Relaxed structures from a DFT study of these cases:
- MoCl5 adsorbed on a full inhibitor layer of tris(dimethylamino)(methyl)silane (bound by SiMe(NMe2)3 → SiC5H15N2* + C2H6N*; 1.3 per nm²) on bare W(110)
- the reaction MoCl5 → MoCl4* + Cl* at a full inhibitor layer of tris(dimethylamino)(methyl)silane (bound by SiMe(NMe2)3 → SiC5H15N2* + C2H6N*; 1.3 per nm²) on bare W(110)
- MoCl5 adsorbed on a full inhibitor layer of tris(dimethylamino)(methyl)silane (bound by SiMe(NMe2)3 → SiC5H15N2* + C2H6N*; 1.3 per nm²), less one molecule per cell, on bare W(110)
- the reaction MoCl5 → MoCl4* + Cl* at a full inhibitor layer of tris(dimethylamino)(methyl)silane (bound by SiMe(NMe2)3 → SiC5H15N2* + C2H6N*; 1.3 per nm²), less one molecule per cell, on bare W(110)

They can include metastable forms and reference structures, such as a clean host or a free molecule. Learned potentials proposed many of the starting structures, and made any amorphous part.

A slab (C14Cl5H42MoN6Si2W84), relaxed in r2SCAN+rVV10 with the first 42 atoms held:
154
Lattice="12.9382 0 0 -5.9863 11.47 0 0 0 27.5" pbc="T T F"
W 3.862 0.273 6
W 11.586 0.819 6
W 6.373 1.365 6
W 1.159 1.912 6
W 8.883 2.458 6
W 3.669 3.004 6
W -1.545 3.55 6
W 6.179 4.096 6
W 0.965 4.643 6
W 8.69 5.189 6
W 3.476 5.735 6
W -1.738 6.281 6
W 5.986 6.827 6
W 0.772 7.374 6
W 8.497 7.92 6
W 3.283 8.466 6
W -1.931 9.012 6
W 5.793 9.558 6
W 0.579 10.104 6
W -4.635 10.651 6
W 3.09 11.197 6
W 0 0 8.235
W 7.724 0.546 8.235
W 2.51 1.092 8.235
W 10.235 1.639 8.235
W 5.021 2.185 8.235
W -0.193 2.731 8.235
W 7.531 3.277 8.235
W 2.317 3.823 8.235
W 10.042 4.37 8.235
W 4.828 4.916 8.235
W -0.386 5.462 8.235
W 7.338 6.008 8.235
W 2.124 6.554 8.235
W -3.09 7.101 8.235
W 4.635 7.647 8.235
W -0.579 8.193 8.235
W 7.145 8.739 8.235
W 1.931 9.285 8.235
W -3.283 9.832 8.235
W 4.441 10.378 8.235
W -0.772 10.924 8.235
W 3.868 0.257 10.445
W 6.188 4.092 10.441
W -1.915 9.012 10.445
W 11.565 0.845 10.451
W 6.365 1.356 10.454
W 1.155 1.908 10.463
W 8.881 2.454 10.489
W 3.656 3.021 10.471
W -1.547 3.571 10.473
W 0.949 4.622 10.494
W 8.693 5.182 10.45
W 3.475 5.742 10.478
W -1.739 6.275 10.49
W 5.989 6.841 10.474
W 0.787 7.385 10.489
W 8.507 7.925 10.49
W 3.287 8.483 10.463
W 5.787 9.556 10.501
W 0.597 10.113 10.497
W -4.629 10.628 10.467
W 3.077 11.177 10.492
W 12.871 0.027 12.58
W 2.474 1.072 12.612
W 10.206 1.667 12.602
W 5.048 2.177 12.553
W 7.526 3.231 12.607
W 7.321 5.943 12.561
W 2.176 6.581 12.557
W -3.092 7.091 12.599
W -0.594 8.209 12.587
W 2.39 3.815 12.74
W 10.014 4.406 12.732
W 4.82 4.908 12.657
W -0.365 5.451 12.692
W 4.717 7.619 12.725
W -3.277 9.864 12.661
W 4.406 10.358 12.653
W -0.829 10.981 12.654
W 7.724 0.503 12.771
W -0.241 2.781 12.759
W 7.132 8.688 12.821
W 1.93 9.302 12.836
N 3.752 4.389 14.454
H 0.226 6.112 14.541
H 7.492 6.167 14.509
N 5.931 7.731 14.54
H -0.341 7.863 14.579
Cl 1.453 2.27 14.691
Mo -4.55 11.126 14.667
Cl 5.775 11.284 14.735
H 4.647 2.464 14.754
H 2.829 6.237 14.808
Cl -4.101 8.728 14.818
Si -1.164 3.843 14.998
N 10.048 4.463 15.015
H -0.76 9.587 15.044
Cl -2.109 11.317 15.007
C 6.597 6.549 15.082
N 1.321 9.127 15.086
H -2.371 6.513 15.203
C -0.088 8.76 15.214
Si 1.691 10.955 15.218
H 9.066 2.594 15.266
C 4.32 3.356 15.31
C -0.091 5.367 15.323
H 5.925 5.716 15.29
H 8.033 4.015 15.412
C 3.312 5.432 15.366
H 4.76 9.203 15.472
H 6.615 2.031 15.597
H 0.863 4.947 15.617
C 9.027 3.611 15.652
C -2.964 5.756 15.719
C 5.506 8.472 15.739
H 5.192 3.748 15.843
H 8.944 6.09 15.766
H 3.122 8.279 15.789
H 4.144 5.891 15.915
H 1.695 7.238 15.901
H 7.109 6.812 16.019
C 2.065 8.254 16.008
H 3.598 2.986 16.05
H 2.622 5.029 16.118
H -0.476 5.987 16.134
H 10.601 1.593 16.183
H -0.315 8.369 16.212
H 6.351 8.972 16.23
N 6.417 0.082 16.306
H 4.083 10.734 16.306
C 6.42 1.504 16.534
H 5.065 7.776 16.463
C 3.061 11.009 16.524
N -0.978 3.122 16.588
H 9.154 3.604 16.741
H -2.599 5.647 16.749
H 9.057 0.573 16.874
H 5.451 1.82 16.936
C 11.243 1.93 16.986
H 1.902 8.551 17.049
Cl -4.63 11.263 17.108
H 11.926 1.11 17.234
H 7.188 1.813 17.269
H 0.507 4.384 17.443
H 2.728 10.418 17.381
H 0.232 9.804 17.484
H 0.799 2.641 17.643
C 0.028 3.422 17.597
C 0.101 10.882 17.551
H -0.948 11.072 17.812
H 10.618 2.128 17.87
H 0.725 11.237 18.388
H -0.455 3.458 18.583

A slab (C14Cl5H42MoN6Si2W84, net moment 0.9 μB), relaxed in r2SCAN+rVV10 with the first 42 atoms held:
154
Lattice="12.9382 0 0 -5.9863 11.47 0 0 0 27.5" pbc="T T F"
W 3.862 0.273 6
W 11.586 0.819 6
W 6.373 1.365 6
W 1.159 1.912 6
W 8.883 2.458 6
W 3.669 3.004 6
W -1.545 3.55 6
W 6.179 4.096 6
W 0.965 4.643 6
W 8.69 5.189 6
W 3.476 5.735 6
W -1.738 6.281 6
W 5.986 6.827 6
W 0.772 7.374 6
W 8.497 7.92 6
W 3.283 8.466 6
W -1.931 9.012 6
W 5.793 9.558 6
W 0.579 10.104 6
W -4.635 10.651 6
W 3.09 11.197 6
W 0 0 8.235
W 7.724 0.546 8.235
W 2.51 1.092 8.235
W 10.235 1.639 8.235
W 5.021 2.185 8.235
W -0.193 2.731 8.235
W 7.531 3.277 8.235
W 2.317 3.823 8.235
W 10.042 4.37 8.235
W 4.828 4.916 8.235
W -0.386 5.462 8.235
W 7.338 6.008 8.235
W 2.124 6.554 8.235
W -3.09 7.101 8.235
W 4.635 7.647 8.235
W -0.579 8.193 8.235
W 7.145 8.739 8.235
W 1.931 9.285 8.235
W -3.283 9.832 8.235
W 4.441 10.378 8.235
W -0.772 10.924 8.235
W 3.863 0.249 10.449
W 6.187 4.086 10.441
W 8.697 5.186 10.449
W -1.925 9.007 10.441
W 11.589 0.841 10.489
W 6.36 1.36 10.451
W 1.145 1.92 10.464
W 8.892 2.458 10.481
W 3.667 3.026 10.483
W -1.539 3.569 10.495
W 0.954 4.625 10.499
W 3.476 5.739 10.483
W -1.745 6.266 10.486
W 5.982 6.828 10.467
W 0.78 7.386 10.487
W 8.499 7.92 10.475
W 3.278 8.476 10.454
W 5.793 9.557 10.502
W 0.599 10.11 10.476
W -4.646 10.651 10.469
W 3.089 11.177 10.482
W 2.453 1.119 12.563
W 10.237 1.647 12.628
W 5.069 2.163 12.603
W 7.517 3.229 12.596
W 7.332 5.944 12.574
W 2.175 6.606 12.563
W -3.102 7.098 12.606
W -0.604 8.239 12.567
W 4.386 10.383 12.608
W -0.809 10.922 12.611
W 7.75 0.529 12.717
W 10.017 4.386 12.735
W 4.814 4.914 12.682
W -0.388 5.474 12.706
W 4.693 7.623 12.704
W 7.09 8.704 12.703
W -3.299 9.825 12.667
W 6.899 11.419 12.728
W -0.209 2.785 12.819
W 2.411 3.83 12.774
W 1.898 9.326 12.822
H 0.012 6.493 14.388
N 3.725 4.595 14.505
H 7.598 6.26 14.493
N 6.042 7.821 14.478
Cl 4.603 0.696 14.683
Cl 1.627 2.332 14.701
H 2.488 6.339 14.652
H -0.44 8.336 14.784
Mo -3.741 11.301 14.801
H 10.049 2.053 15.034
Si -1.001 4.045 14.999
N 10.108 4.17 14.994
Cl -3.463 8.834 15.048
H 5.056 3.074 15.07
C 6.708 6.66 15.063
N 1.416 9.365 15.121
C -0.384 5.821 15.214
Si 1.898 11.17 15.199
Cl 6.876 11.161 15.161
H 8.489 2.857 15.281
C 3.081 5.64 15.267
H 6.029 5.849 15.334
H 4.944 9.394 15.335
H -0.603 10.038 15.294
C -0.009 9.143 15.412
C 9.554 2.914 15.503
C 4.338 3.739 15.529
H -3.191 6.209 15.467
H 4.432 11.28 15.495
H 3.181 8.331 15.567
C 5.565 8.566 15.647
H 6.671 2.231 15.738
H -1.112 6.448 15.727
H 0.51 5.735 15.827
H 3.808 6.262 15.805
C 9.563 5.217 15.873
H 8.486 5.069 15.967
H 2.392 5.205 16.005
H 7.256 6.973 15.963
H 1.688 7.484 15.993
C 2.187 8.449 15.972
H 3.604 3.156 16.097
C 3.55 11.209 16.128
H 4.888 4.363 16.247
H 6.399 8.938 16.249
H 11.771 1.512 16.277
H 4.974 7.901 16.289
H -0.154 8.791 16.439
N 6.833 0.294 16.494
H 9.716 2.837 16.585
N -0.654 3.505 16.639
H 9.515 0.641 16.744
C 6.632 1.707 16.693
H 3.688 10.379 16.824
H 10.007 5.135 16.873
H 2.256 8.803 17.005
C -0.729 2.121 17.058
Cl 2.721 0.106 17.195
H 5.653 1.892 17.154
H 0.259 1.703 17.295
H 7.398 2.149 17.356
H -0.305 5.364 17.614
C -0.092 4.303 17.717
H 0.947 10.033 17.708
H 0.997 4.169 17.82
C 0.824 11.109 17.79
H 11.583 2.024 17.956
H -0.142 11.289 18.277
H 7.602 0.016 18.461
H -0.537 3.98 18.665

A slab (C14H42N6Si2W84), relaxed in r2SCAN+rVV10 with the first 42 atoms held:
148
Lattice="12.9382 0 0 -5.9863 11.47 0 0 0 25" pbc="T T F"
W 3.862 0.273 6
W 11.586 0.819 6
W 6.373 1.365 6
W 1.159 1.912 6
W 8.883 2.458 6
W 3.669 3.004 6
W -1.545 3.55 6
W 6.179 4.096 6
W 0.965 4.643 6
W 8.69 5.189 6
W 3.476 5.735 6
W -1.738 6.281 6
W 5.986 6.827 6
W 0.772 7.374 6
W 8.497 7.92 6
W 3.283 8.466 6
W -1.931 9.012 6
W 5.793 9.558 6
W 0.579 10.104 6
W -4.635 10.651 6
W 3.09 11.197 6
W 0 0 8.235
W 7.724 0.546 8.235
W 2.51 1.092 8.235
W 10.235 1.639 8.235
W 5.021 2.185 8.235
W -0.193 2.731 8.235
W 7.531 3.277 8.235
W 2.317 3.823 8.235
W 10.042 4.37 8.235
W 4.828 4.916 8.235
W -0.386 5.462 8.235
W 7.338 6.008 8.235
W 2.124 6.554 8.235
W -3.09 7.101 8.235
W 4.635 7.647 8.235
W -0.579 8.193 8.235
W 7.145 8.739 8.235
W 1.931 9.285 8.235
W -3.283 9.832 8.235
W 4.441 10.378 8.235
W -0.772 10.924 8.235
W 6.364 1.369 10.447
W 3.861 0.265 10.458
W 11.59 0.833 10.466
W 1.178 1.911 10.451
W 8.888 2.46 10.484
W 3.665 3.014 10.472
W -1.542 3.565 10.483
W 6.185 4.097 10.454
W 0.955 4.632 10.48
W 8.689 5.188 10.464
W 3.479 5.741 10.484
W -1.743 6.268 10.49
W 5.987 6.829 10.487
W 0.779 7.387 10.486
W 8.503 7.917 10.469
W 3.281 8.469 10.463
W -1.932 9.011 10.459
W 5.786 9.548 10.481
W 0.589 10.114 10.492
W -4.642 10.636 10.469
W 3.087 11.183 10.48
W 12.924 0.002 12.614
W 2.485 1.094 12.607
W 10.241 1.631 12.628
W 5.035 2.149 12.581
W 7.518 3.254 12.606
W 7.333 5.965 12.6
W 2.166 6.601 12.565
W -3.104 7.114 12.612
W -0.624 8.209 12.61
W -3.327 9.831 12.62
W 4.418 10.392 12.594
W -0.803 10.941 12.612
W 7.718 0.542 12.731
W -0.17 2.731 12.69
W 2.346 3.787 12.711
W 10.04 4.371 12.749
W 4.812 4.914 12.685
W -0.357 5.465 12.706
W 4.686 7.638 12.727
W 7.129 8.745 12.718
W 1.906 9.319 12.799
N 3.581 4.331 14.432
N 6.018 8.101 14.491
H 0.223 6.207 14.571
H 6.784 6.095 14.712
H -0.347 8.106 14.715
H 4.422 2.394 14.797
H 2.655 6.203 14.765
Si -0.904 3.797 14.882
N 10.199 4.17 14.995
H 5.224 9.997 14.973
N 1.402 9.299 15.077
H -0.659 9.86 15.089
H 9.88 2.087 15.15
Si 1.765 11.13 15.151
H -0.18 1.054 15.349
C 4.046 3.279 15.334
C 3.196 5.424 15.315
C -0.214 5.515 15.348
H -2.836 6.274 15.291
C 6.625 7.032 15.287
C -0.017 9.004 15.296
H 8.435 3.08 15.392
C 5.765 9.182 15.453
H 6.433 2.121 15.552
C 9.51 3.02 15.585
H 3.226 8.378 15.594
H 10.221 0.035 15.671
C 9.73 5.35 15.74
H 8.641 5.371 15.699
H 7.577 7.359 15.72
H 4.067 5.916 15.769
H 6.704 9.595 15.846
H 0.667 5.286 15.945
H -0.888 6.142 15.927
H 1.774 7.415 15.911
C 2.198 8.416 15.945
H 3.225 2.91 15.966
H 4.849 3.663 15.971
H 2.549 5.059 16.124
H 5.958 6.718 16.106
C 3.327 11.297 16.231
N 6.52 0.186 16.331
N -0.511 2.878 16.315
H -0.215 8.698 16.332
H 5.171 8.814 16.301
C -0.176 1.474 16.359
C 6.394 1.612 16.516
H 9.689 2.976 16.668
H 0.827 1.313 16.783
H 10.041 5.301 16.793
H 9.144 0.684 16.891
H 3.515 10.441 16.882
H 12.045 0.908 16.973
H 5.443 1.844 17.009
H 2.179 8.748 16.988
H 7.194 2.027 17.158
C -0.558 3.447 17.645
H -0.811 4.507 17.619
H 0.667 9.963 17.599
C 0.531 11.04 17.648
H -0.428 11.229 18.146
H 0.409 3.345 18.16
H -1.308 2.941 18.273
H 1.322 11.445 18.302

A slab (C14Cl5H42MoN6Si2W84), relaxed in r2SCAN+rVV10 with the first 42 atoms held:
154
Lattice="12.9382 0 0 -5.9863 11.47 0 0 0 27.5" pbc="T T F"
W 3.862 0.273 6
W 11.586 0.819 6
W 6.373 1.365 6
W 1.159 1.912 6
W 8.883 2.458 6
W 3.669 3.004 6
W -1.545 3.55 6
W 6.179 4.096 6
W 0.965 4.643 6
W 8.69 5.189 6
W 3.476 5.735 6
W -1.738 6.281 6
W 5.986 6.827 6
W 0.772 7.374 6
W 8.497 7.92 6
W 3.283 8.466 6
W -1.931 9.012 6
W 5.793 9.558 6
W 0.579 10.104 6
W -4.635 10.651 6
W 3.09 11.197 6
W 0 0 8.235
W 7.724 0.546 8.235
W 2.51 1.092 8.235
W 10.235 1.639 8.235
W 5.021 2.185 8.235
W -0.193 2.731 8.235
W 7.531 3.277 8.235
W 2.317 3.823 8.235
W 10.042 4.37 8.235
W 4.828 4.916 8.235
W -0.386 5.462 8.235
W 7.338 6.008 8.235
W 2.124 6.554 8.235
W -3.09 7.101 8.235
W 4.635 7.647 8.235
W -0.579 8.193 8.235
W 7.145 8.739 8.235
W 1.931 9.285 8.235
W -3.283 9.832 8.235
W 4.441 10.378 8.235
W -0.772 10.924 8.235
W 6.191 4.093 10.441
W -1.91 8.995 10.431
W 3.856 0.253 10.47
W 11.566 0.854 10.453
W 6.364 1.359 10.453
W 1.161 1.912 10.475
W 8.878 2.458 10.482
W 3.647 2.999 10.496
W -1.549 3.569 10.469
W 0.951 4.618 10.496
W 8.7 5.192 10.461
W 3.477 5.747 10.472
W -1.735 6.262 10.486
W 5.985 6.835 10.467
W 0.792 7.38 10.48
W 8.507 7.913 10.472
W 3.287 8.486 10.463
W 5.784 9.556 10.495
W 0.595 10.116 10.487
W -4.626 10.645 10.459
W 3.078 11.18 10.489
W 5.063 2.187 12.546
W 12.864 0.016 12.598
W 10.214 1.669 12.583
W 7.533 3.238 12.599
W 4.84 4.925 12.645
W 7.327 5.964 12.577
W 2.173 6.588 12.563
W -0.576 8.202 12.558
W -3.282 9.776 12.598
W -0.813 10.969 12.622
W 2.411 3.866 12.739
W 10.027 4.407 12.749
W -0.383 5.455 12.665
W -3.115 7.088 12.654
W 4.71 7.616 12.736
W 7.11 8.744 12.734
W 4.393 10.367 12.655
W 7.715 0.502 12.766
W 2.424 0.993 12.799
W -0.223 2.754 12.768
W 1.921 9.304 12.825
N 3.837 4.422 14.452
H 7.637 6.344 14.478
N 5.967 7.786 14.52
H -0.416 7.89 14.546
Cl 1.526 2.505 14.598
Mo -4.664 10.6 14.633
H 4.721 2.487 14.725
H -0.319 6.101 14.677
H 3.055 6.324 14.831
Cl 5.877 11.236 14.796
Cl -2.298 11.448 14.831
Cl -3.363 8.412 14.918
H -0.8 9.634 14.998
H 9.126 2.283 15.124
Si -1.168 3.661 15.056
N 10.031 4.217 15.067
C 6.729 6.671 15.073
N 1.264 9.12 15.06
C -0.152 8.789 15.173
Si 1.634 10.937 15.215
C 4.388 3.372 15.29
H 8.018 3.653 15.257
H 0.858 5.048 15.444
C -0.203 5.258 15.4
C 3.411 5.453 15.384
H 6.122 5.806 15.352
H 4.671 9.168 15.437
H 6.57 1.988 15.626
C 9.01 3.276 15.556
H -2.468 6.229 15.561
C 5.434 8.457 15.719
H 5.259 3.75 15.836
H 1.624 7.193 15.765
H 3.038 8.261 15.816
C 9.881 5.402 15.932
H 3.659 2.996 16.02
H 8.837 5.702 15.962
H 4.241 5.792 16.02
H 7.272 7.017 15.964
C 1.97 8.204 15.965
H 2.63 5.078 16.057
H -0.405 8.395 16.165
N 6.324 0.032 16.289
H -0.513 5.718 16.342
H 6.22 8.962 16.29
H 4.028 10.773 16.262
H 10.565 1.443 16.377
H 4.979 7.707 16.377
C 6.348 1.449 16.547
C 2.998 10.968 16.527
N -0.907 2.904 16.617
H 9.035 3.212 16.65
H 5.381 1.778 16.941
H 8.943 0.494 16.973
H 10.195 5.155 16.955
H 1.74 8.431 17.012
Cl -4.701 10.745 17.048
C 11.274 1.78 17.119
H 0.813 4.008 17.193
H 7.108 1.729 17.302
H 2.719 10.281 17.329
H 11.923 0.932 17.366
C 0.205 3.167 17.517
H 0.163 9.743 17.462
C 0.027 10.819 17.534
H 0.853 2.286 17.608
H -1.021 11.001 17.809
H 10.719 2.054 18.03
H 0.657 11.173 18.366
H -0.174 3.401 18.522

A slab (C7Cl5H21MoN3SiW84, net moment 0.3 μB), relaxed in r2SCAN+rVV10 with the first 42 atoms held:
122
Lattice="12.9382 0 0 -5.9863 11.47 0 0 0 25" pbc="T T F"
W 3.862 0.273 6
W 11.586 0.819 6
W 6.373 1.365 6
W 1.159 1.912 6
W 8.883 2.458 6
W 3.669 3.004 6
W -1.545 3.55 6
W 6.179 4.096 6
W 0.965 4.643 6
W 8.69 5.189 6
W 3.476 5.735 6
W -1.738 6.281 6
W 5.986 6.827 6
W 0.772 7.374 6
W 8.497 7.92 6
W 3.283 8.466 6
W -1.931 9.012 6
W 5.793 9.558 6
W 0.579 10.104 6
W -4.635 10.651 6
W 3.09 11.197 6
W 0 0 8.235
W 7.724 0.546 8.235
W 2.51 1.092 8.235
W 10.235 1.639 8.235
W 5.021 2.185 8.235
W -0.193 2.731 8.235
W 7.531 3.277 8.235
W 2.317 3.823 8.235
W 10.042 4.37 8.235
W 4.828 4.916 8.235
W -0.386 5.462 8.235
W 7.338 6.008 8.235
W 2.124 6.554 8.235
W -3.09 7.101 8.235
W 4.635 7.647 8.235
W -0.579 8.193 8.235
W 7.145 8.739 8.235
W 1.931 9.285 8.235
W -3.283 9.832 8.235
W 4.441 10.378 8.235
W -0.772 10.924 8.235
W 3.833 0.268 10.468
W 11.594 0.842 10.477
W 6.379 1.365 10.461
W 1.156 1.92 10.47
W 8.895 2.47 10.474
W 3.667 2.993 10.479
W -1.545 3.567 10.48
W 6.183 4.096 10.456
W 0.963 4.618 10.468
W 8.699 5.205 10.475
W 3.479 5.744 10.474
W -1.738 6.285 10.486
W 5.989 6.837 10.473
W 0.779 7.357 10.457
W 8.511 7.938 10.495
W 3.28 8.463 10.466
W -1.932 9.02 10.487
W 5.784 9.544 10.474
W 0.588 10.092 10.47
W -4.648 10.646 10.474
W 3.088 11.192 10.468
W 2.539 1.097 12.635
W 10.217 1.644 12.603
W 5.033 2.227 12.636
W 7.515 3.28 12.587
W 2.331 3.812 12.623
W 4.852 4.913 12.616
W 7.339 5.984 12.595
W 2.141 6.505 12.586
W 1.968 9.291 12.633
W 4.403 10.397 12.6
W -0.769 10.957 12.605
W 6.915 11.464 12.576
W 7.721 0.58 12.669
W -0.401 5.443 12.657
W -3.115 7.08 12.664
W 4.661 7.61 12.714
W -0.557 8.171 12.685
W 7.051 8.763 12.71
W -0.172 2.701 12.763
W 10.036 4.367 12.8
W -3.3 9.828 12.771
N 5.841 8.189 14.474
Cl 6.129 0.324 14.788
H 6.822 6.312 14.817
Cl 0.851 8.532 14.832
Mo -1.389 9.699 14.782
H 4.89 10.088 14.821
H 10.057 1.835 14.936
Si -1.068 4.368 14.883
Cl -3.415 8.269 14.891
Cl -3.323 11.369 14.916
N -0.022 2.866 15.075
N 10.08 3.973 15.075
H 1.637 4.213 15.069
H 2.042 2.5 15.358
C 6.317 7.122 15.37
C 5.327 9.237 15.372
H 11.719 1.149 15.473
H 8.549 2.583 15.451
C 9.637 2.652 15.539
C 1.315 3.286 15.564
H 8.275 4.816 15.731
H 9.623 5.957 15.675
H 0.47 1.01 15.92
C -0.383 1.69 15.898
C 9.344 4.941 15.919
H 5.483 6.648 15.902
H 4.544 8.835 16.025
H 6.134 9.656 15.988
H 7.031 7.52 16.101
H 0.394 5.765 16.325
C -0.652 5.461 16.363
H -1.243 6.378 16.361
H 9.926 2.481 16.583
H 1.292 3.475 16.644
H -0.608 1.987 16.93
H 9.547 4.755 16.98
Cl -1.288 9.729 17.193
H -0.825 4.941 17.312

A slab (C7Cl5H21MoN3SiW84, net moment 0.6 μB), relaxed in r2SCAN+rVV10 with the first 42 atoms held:
122
Lattice="12.9382 0 0 -5.9863 11.47 0 0 0 25" pbc="T T F"
W 3.862 0.273 6
W 11.586 0.819 6
W 6.373 1.365 6
W 1.159 1.912 6
W 8.883 2.458 6
W 3.669 3.004 6
W -1.545 3.55 6
W 6.179 4.096 6
W 0.965 4.643 6
W 8.69 5.189 6
W 3.476 5.735 6
W -1.738 6.281 6
W 5.986 6.827 6
W 0.772 7.374 6
W 8.497 7.92 6
W 3.283 8.466 6
W -1.931 9.012 6
W 5.793 9.558 6
W 0.579 10.104 6
W -4.635 10.651 6
W 3.09 11.197 6
W 0 0 8.235
W 7.724 0.546 8.235
W 2.51 1.092 8.235
W 10.235 1.639 8.235
W 5.021 2.185 8.235
W -0.193 2.731 8.235
W 7.531 3.277 8.235
W 2.317 3.823 8.235
W 10.042 4.37 8.235
W 4.828 4.916 8.235
W -0.386 5.462 8.235
W 7.338 6.008 8.235
W 2.124 6.554 8.235
W -3.09 7.101 8.235
W 4.635 7.647 8.235
W -0.579 8.193 8.235
W 7.145 8.739 8.235
W 1.931 9.285 8.235
W -3.283 9.832 8.235
W 4.441 10.378 8.235
W -0.772 10.924 8.235
W 3.847 0.291 10.451
W 11.595 0.842 10.468
W 6.362 1.351 10.483
W 1.16 1.924 10.471
W 8.892 2.462 10.485
W 3.673 3.01 10.47
W -1.537 3.569 10.477
W 6.18 4.074 10.474
W 0.972 4.643 10.488
W 8.695 5.187 10.472
W 3.48 5.737 10.474
W -1.745 6.285 10.48
W 5.995 6.826 10.482
W 0.783 7.381 10.482
W 8.499 7.917 10.464
W 3.291 8.445 10.457
W -1.928 9.028 10.465
W 5.79 9.545 10.468
W 0.579 10.103 10.473
W -4.646 10.638 10.462
W 3.081 11.177 10.465
W 0.004 0.001 12.595
W 2.487 1.095 12.571
W 10.263 1.651 12.581
W 7.531 3.248 12.608
W 2.335 3.841 12.617
W 4.846 4.906 12.62
W 7.35 5.966 12.601
W -3.131 7.11 12.592
W -3.357 9.838 12.592
W 4.465 10.394 12.571
W 7.755 0.497 12.736
W 5.044 2.186 12.699
W -0.373 5.478 12.661
W 2.114 6.559 12.694
W 4.685 7.616 12.693
W -0.633 8.245 12.715
W 7.102 8.751 12.718
W 1.963 9.271 12.668
W -0.83 10.947 12.66
W -0.174 2.718 12.781
W 10.041 4.367 12.794
N 5.808 8.281 14.459
H 4.814 10.204 14.704
Mo 0.545 10.098 14.808
Cl 4.847 0.637 14.888
Si -0.943 4.436 14.908
H 6.609 6.364 14.917
Cl 2.202 8.034 14.886
N -0.119 2.774 15.043
N 10.162 4.363 15.08
Cl -1.048 8.286 15.121
Cl 8.041 0.495 15.168
H 1.748 3.817 15.161
H 11.313 1.298 15.338
H 9.76 2.307 15.314
H -2.838 6.486 15.296
C 5.312 9.396 15.282
H 1.837 2.047 15.359
C 6.246 7.263 15.431
H 8.565 5.638 15.544
C 1.25 2.939 15.594
H 0.015 0.793 15.705
H 8.416 3.367 15.692
C 9.64 5.593 15.718
C -0.69 1.629 15.778
C 9.502 3.25 15.775
H 6.134 9.89 15.812
H 4.568 9.046 16.004
H 5.408 6.943 16.064
H 7.047 7.659 16.068
C -0.356 5.268 16.498
H 0.71 5.489 16.451
H 1.218 3.073 16.681
H -0.861 6.212 16.683
H -0.837 1.874 16.837
H 9.774 3.228 16.838
H 9.832 5.579 16.797
Cl 0.569 10.042 17.23
H -0.535 4.604 17.352

A slab (C7Cl5H21MoN3SiW84), relaxed in r2SCAN+rVV10 with the first 42 atoms held:
122
Lattice="12.9382 0 0 -5.9863 11.47 0 0 0 25" pbc="T T F"
W 3.862 0.273 6
W 11.586 0.819 6
W 6.373 1.365 6
W 1.159 1.912 6
W 8.883 2.458 6
W 3.669 3.004 6
W -1.545 3.55 6
W 6.179 4.096 6
W 0.965 4.643 6
W 8.69 5.189 6
W 3.476 5.735 6
W -1.738 6.281 6
W 5.986 6.827 6
W 0.772 7.374 6
W 8.497 7.92 6
W 3.283 8.466 6
W -1.931 9.012 6
W 5.793 9.558 6
W 0.579 10.104 6
W -4.635 10.651 6
W 3.09 11.197 6
W 0 0 8.235
W 7.724 0.546 8.235
W 2.51 1.092 8.235
W 10.235 1.639 8.235
W 5.021 2.185 8.235
W -0.193 2.731 8.235
W 7.531 3.277 8.235
W 2.317 3.823 8.235
W 10.042 4.37 8.235
W 4.828 4.916 8.235
W -0.386 5.462 8.235
W 7.338 6.008 8.235
W 2.124 6.554 8.235
W -3.09 7.101 8.235
W 4.635 7.647 8.235
W -0.579 8.193 8.235
W 7.145 8.739 8.235
W 1.931 9.285 8.235
W -3.283 9.832 8.235
W 4.441 10.378 8.235
W -0.772 10.924 8.235
W 3.649 3.02 10.449
W 3.108 11.177 10.431
W 3.852 0.27 10.485
W 11.603 0.845 10.46
W 6.382 1.364 10.455
W 1.154 1.914 10.465
W 8.892 2.456 10.488
W -1.543 3.564 10.476
W 6.17 4.082 10.49
W 0.959 4.628 10.47
W 8.676 5.164 10.498
W 3.474 5.757 10.455
W -1.75 6.277 10.471
W 5.991 6.826 10.5
W 0.779 7.373 10.466
W 8.501 7.923 10.469
W 3.285 8.455 10.474
W -1.933 9.008 10.478
W 5.804 9.54 10.47
W 0.586 10.088 10.481
W -4.638 10.65 10.48
W 4.473 10.412 12.523
W 0.033 0.028 12.59
W 7.792 0.5 12.632
W 10.259 1.673 12.594
W 4.933 2.172 12.624
W 2.313 3.871 12.558
W -0.378 5.488 12.645
W 7.366 6.019 12.608
W 2.149 6.596 12.623
W -3.133 7.061 12.597
W -0.747 10.944 12.634
W 2.488 1.084 12.67
W 4.806 4.931 12.66
W 4.661 7.642 12.728
W -0.597 8.158 12.677
W 7.112 8.776 12.746
W 1.917 9.244 12.676
W -3.335 9.799 12.689
W -0.197 2.728 12.786
W 7.453 3.126 12.806
W 10 4.345 12.778
N 5.743 8.496 14.475
H 4.723 10.465 14.541
Mo 6.322 1.202 14.586
Cl 6.486 4.687 14.555
Cl -1.594 9.576 14.566
Cl 3.901 1.785 14.923
Si -0.979 4.46 14.866
Cl 1.862 10.664 14.884
H 10.788 1.537 15.116
N -0.385 2.731 15.07
N 10.147 4.588 15.105
H -2.517 6.705 15.062
H 6.934 6.934 15.242
C 5.07 9.603 15.162
H 1.594 3.434 15.419
H 8.771 6.147 15.442
H 12.293 0.714 15.525
H 1.346 1.698 15.646
C 11.739 1.65 15.641
H 9.32 2.678 15.584
C 9.83 5.948 15.596
C 6.198 7.643 15.592
H 4.194 9.245 15.712
C 0.902 2.683 15.8
H 5.76 10.095 15.86
C 9.433 3.664 16.018
H 5.363 7.105 16.056
H 8.429 4.043 16.201
C -0.237 5.4 16.33
H 0.852 5.36 16.296
H -0.516 6.452 16.278
H 6.678 8.267 16.355
H 11.538 1.818 16.707
H -2.879 6.042 16.664
Cl 6.695 1.642 16.885
H 0.745 2.848 16.871
H 9.946 3.597 16.985
H -0.572 4.995 17.293
